Relaxed structures from a DFT study of these cases:
- H2 adsorbed on a full inhibitor layer of butylphosphonic acid (bound by BuPO3H2 + OH* → PC4H10O3* + H2O; 4.7 per nm²) on amorphous Ta2O5 with 4.7 OH per nm²
- the reaction C4H10O3P* + H2 → BuPO3H2 + H* at a full inhibitor layer of butylphosphonic acid (bound by BuPO3H2 + OH* → PC4H10O3* + H2O; 4.7 per nm²) on amorphous Ta2O5 with 4.7 OH per nm²

They can include metastable forms and reference structures, such as a clean host or a free molecule. Learned potentials proposed many of the starting structures, and made any amorphous part.

A slab (C20H57O75P5Ta24), relaxed in r2SCAN+rVV10 with the first 49 atoms held:
181
Lattice="11.1278 0 0 -0.443 11.4116 0 0 0 35" pbc="T T F"
H 3.724 9.519 6
H 2.882 7.387 6.176
O 2.842 9.295 6.318
O 2.924 6.495 6.567
H 0.595 9.244 6.573
H 1.854 0.684 7.546
O 0.745 9.534 7.479
H 6.773 5.905 7.679
O 9.882 7.999 7.74
O 7.698 6.181 7.752
O 4.599 10.291 7.785
O 2.536 0.328 8.125
O 4.84 5.154 8.054
Ta 2.679 9.712 8.248
Ta 3.183 6.081 8.387
O 7.596 0.341 8.471
O 9.711 10.951 8.577
H 5.228 4.593 8.747
O 1.61 5.16 8.701
O 10.525 2.332 8.774
O 10.202 5.142 8.752
Ta 9.133 6.652 8.841
O 3.209 7.957 8.753
Ta 5.841 0.005 9.033
O 1.934 2.64 8.963
Ta 10.502 9.309 9.037
O 4.866 1.625 9.154
Ta 9.224 1.087 9.33
Ta 0.371 3.85 9.551
O 7.918 2.576 9.663
O 1.227 9.525 9.707
Ta 3.028 1.444 9.814
O 8.508 8.423 9.819
O 3.427 10.754 9.916
O -0.254 7.551 10.129
O 3.652 5.793 10.381
O 8.093 5.995 10.474
O 5.946 4.169 10.618
O 5.814 10.594 10.649
Ta 7.89 4.029 10.814
O 9.86 3.814 10.904
O 9.649 0.663 11.041
O 5.704 8.032 10.97
O 10.435 9.963 11.014
O 1.763 1.004 11.234
O 3.557 2.826 11.165
O 1.224 3.877 11.188
Ta 7.494 7.897 11.373
O 2.809 8.551 11.393
Ta 0.794 8.44 11.536
Ta 4.303 4.604 11.567
Ta 4.346 9.544 11.603
Ta -0.234 11.381 12.241
O 1.301 6.794 12.412
O -0.068 1.996 12.52
O 10.057 7.989 12.547
O 8.041 3.665 12.623
O 7.644 9.366 12.585
Ta 1.985 2.626 12.696
O 3.711 11.014 12.663
O 0.904 9.894 12.797
O 5.387 5.372 12.927
O 7.726 6.712 12.933
Ta 10.054 3.501 13.003
O 2.871 4.609 12.978
O 10.455 5.345 13.217
O 4.879 8.767 13.309
O 3.554 2.192 13.649
O 9.589 11.141 13.584
O 1.6 0.799 13.713
O 0.854 3.695 13.911
Ta 1.422 5.686 13.933
Ta 9.664 7.002 14.056
Ta 3.412 0.313 14.288
Ta 6.618 5.704 14.314
Ta 8.274 10.023 14.29
O 2.921 6.886 14.556
O 9.342 2.982 14.678
O 0.202 7.076 14.818
Ta 4.085 8.229 14.925
O 8.471 5.646 15.044
O 8.67 8.372 15.028
O 3.126 9.849 14.972
O 6.659 10.647 14.991
O 5.121 0.871 15.06
O 6.574 4.149 15.328
O 5.773 7.062 15.269
O 1.463 5.182 15.949
O 9.074 10.755 16.088
Ta 8.42 3.786 16.153
Ta 6.426 0.482 16.305
O 2.811 0.715 16.267
O 7.363 2.014 16.41
O 10.18 4.76 16.593
H 6.501 7.172 16.815
O 4.352 8.417 16.918
P 0.409 5.238 17.059
H 9.229 2.8 17.389
P 8.651 10.54 17.536
O 4.944 0.156 17.587
P 3.428 0.539 17.644
O 0.168 6.668 17.639
O 7.064 7.191 17.634
H 0.922 7.318 17.704
H 8.289 8.384 17.701
O 7.147 10.86 17.69
O 7.686 4.737 17.768
H 3.614 2.862 17.931
H 0.867 3.165 17.919
H 11.01 0.381 18.001
O 2.07 8.459 18.022
O 8.916 9.076 18.019
P 3.504 7.987 18.143
H 2.09 9.928 18.196
C 0.997 4.164 18.347
O 3.494 6.436 18.268
H 2.067 4.356 18.438
O 2.21 10.917 18.493
C 10.134 0.121 18.604
C 3.375 2.032 18.604
P 7.053 5.883 18.557
H 4.407 6.039 18.554
H 9.598 1.057 18.789
H 2.341 2.161 18.922
O 5.683 5.572 19.066
H 9.141 6.571 19.445
H 5.342 2.093 19.482
H 5.37 8.406 19.523
H 4.278 9.775 19.459
H 10.362 4.287 19.603
C 4.316 8.688 19.572
H 10.718 9.96 19.65
C 0.324 4.269 19.716
C 4.303 2.041 19.821
C 8.164 6.336 19.882
C 10.126 10.845 19.9
H 3.959 4.135 20.121
H 0.439 6.39 20.109
H 7.632 8.4 20.136
H 1.052 0.819 20.187
H 0.551 3.35 20.269
H 4.2 1.105 20.383
H 8.284 5.424 20.477
C 0.802 5.457 20.547
H 1.895 5.506 20.494
H 9.252 10.485 20.453
C 4.002 3.228 20.73
C 7.649 7.492 20.744
C 0.264 0.357 20.79
H 2.583 8.346 20.816
C 3.673 8.242 20.885
H 3.87 7.175 21.041
H 6.616 7.282 21.043
H 10.759 1.173 21.157
H 3.01 3.097 21.179
H 6.026 3.62 21.354
H 1.148 10.261 21.584
H 9.555 7.695 21.73
C 5.055 3.417 21.812
H 3.959 10.102 21.919
C 0.364 5.348 22
C 8.492 7.724 21.998
C 0.457 11.023 21.955
H 10.405 5.269 22.079
C 4.174 9.039 22.083
H 5.265 8.955 22.147
H 5.156 2.527 22.439
H 8.3 8.735 22.373
H 4.812 4.262 22.46
H 0.792 4.46 22.473
H 1.461 0.284 22.608
H 0.674 6.219 22.582
H -0.299 10.519 22.562
H 8.294 5.69 22.758
C 8.192 6.721 23.104
H 2.452 8.691 23.349
C 3.538 8.576 23.386
H 7.166 6.842 23.461
H 3.752 7.521 23.572
H 8.863 6.847 23.956
H 3.904 9.148 24.24
